Relaxed surfaces of HfCu (Cmcm)

Miller indices refer to the conventional cell with roughly a = 3.2 Å, b = 10.0 Å, c = 4.2 Å. A slab's termination, or an adsorbate's site, needn't be the most stable one. Unless it was free, the lattice is the bulk crystal's, which may come from another functional.

A (010) slab (6 Cu and 6 Hf atoms), relaxed in r2SCAN+rVV10:
12
Lattice="3.2134 0 0 0 4.095 0 0 0 28.1962" pbc="T T F"
Hf 0 1.024 7.657
Cu 1.607 3.071 8.226
Cu 1.607 1.024 9.749
Hf 0 3.071 10.598
Hf 1.607 1.024 12.56
Cu 0 3.071 13.355
Cu 0 1.024 14.841
Hf 1.607 3.071 15.636
Hf 0 1.024 17.598
Cu 1.607 3.071 18.447
Cu 1.607 1.024 19.97
Hf 0 3.071 20.54

A (111) slab (12 Cu and 12 Hf atoms), relaxed in r2SCAN+rVV10 with the first 8 atoms held:
24
Lattice="5.2052 0 0 0.9919 5.2173 0 0 0 28.1311" pbc="T T F"
Cu 2.416 5.17 12.405
Hf 4.027 0.725 12.598
Hf 1.424 2.655 13.08
Cu 4.027 3.428 13.273
Cu 5.638 4.557 14.858
Hf 2.043 0.112 15.051
Hf 4.646 2.043 15.533
Cu 2.043 2.815 15.726
Cu 0.432 1.152 7.441
Hf 3.065 1.872 7.878
Cu 2.935 4.607 8.217
Hf 5.526 3.901 8.312
Hf 0.684 1.332 10.035
Cu 3.28 0.505 10.072
Hf 3.322 3.246 10.58
Cu 5.916 4.02 10.92
Cu 3.749 3.965 17.211
Hf 1.137 4.739 17.551
Hf 2.783 1.435 18.097
Cu 5.393 2.263 18.059
Hf 4.139 4.084 19.819
Cu 1.524 3.378 19.914
Hf 0.402 0.896 20.253
Cu 3.036 1.616 20.69

A (130) slab (14 Cu and 14 Hf atoms), relaxed in r2SCAN+rVV10:
28
Lattice="4.095 0 0 0 6.9897 0 0 0 29.9831" pbc="T T F"
Cu 1.024 2.753 7.578
Hf 1.024 5.548 8.018
Hf 3.071 1.159 8.339
Cu 3.071 3.878 8.343
Cu 1.024 0.55 9.917
Hf 1.024 3.31 10.198
Hf 3.071 5.787 10.357
Cu 3.071 1.572 10.956
Cu 1.024 5.364 12.12
Hf 1.024 1.137 12.614
Hf 3.071 3.692 12.779
Cu 3.071 6.446 13.119
Cu 1.024 3.14 14.486
Hf 1.024 5.888 14.876
Hf 3.071 1.444 15.107
Cu 3.071 4.192 15.497
Cu 1.024 0.885 16.865
Hf 1.024 3.639 17.204
Hf 3.071 6.195 17.369
Cu 3.071 1.968 17.863
Cu 1.024 5.759 19.027
Hf 1.024 1.544 19.626
Hf 3.071 4.022 19.785
Cu 3.071 6.782 20.066
Cu 1.024 3.454 21.64
Hf 1.024 6.173 21.644
Hf 3.071 1.783 21.965
Cu 3.071 4.579 22.406

A (001) slab (8 Cu and 8 Hf atoms), relaxed in r2SCAN+rVV10:
16
Lattice="3.2134 0 0 -1.6067 5.0619 0 0 0 29.3324" pbc="T T F"
Cu 0 4.362 7.496
Hf 0 1.596 7.706
Hf 1.607 3.547 9.533
Cu 1.607 0.73 9.588
Hf 0 1.54 11.604
Cu 0 4.317 11.606
Cu 1.607 0.739 13.645
Hf 1.607 3.525 13.645
Hf 0 1.537 15.687
Cu 0 4.323 15.688
Cu 1.607 0.745 17.727
Hf 1.607 3.522 17.729
Cu 0 4.332 19.745
Hf 0 1.515 19.799
Hf 1.607 3.465 21.626
Cu 1.607 0.7 21.837
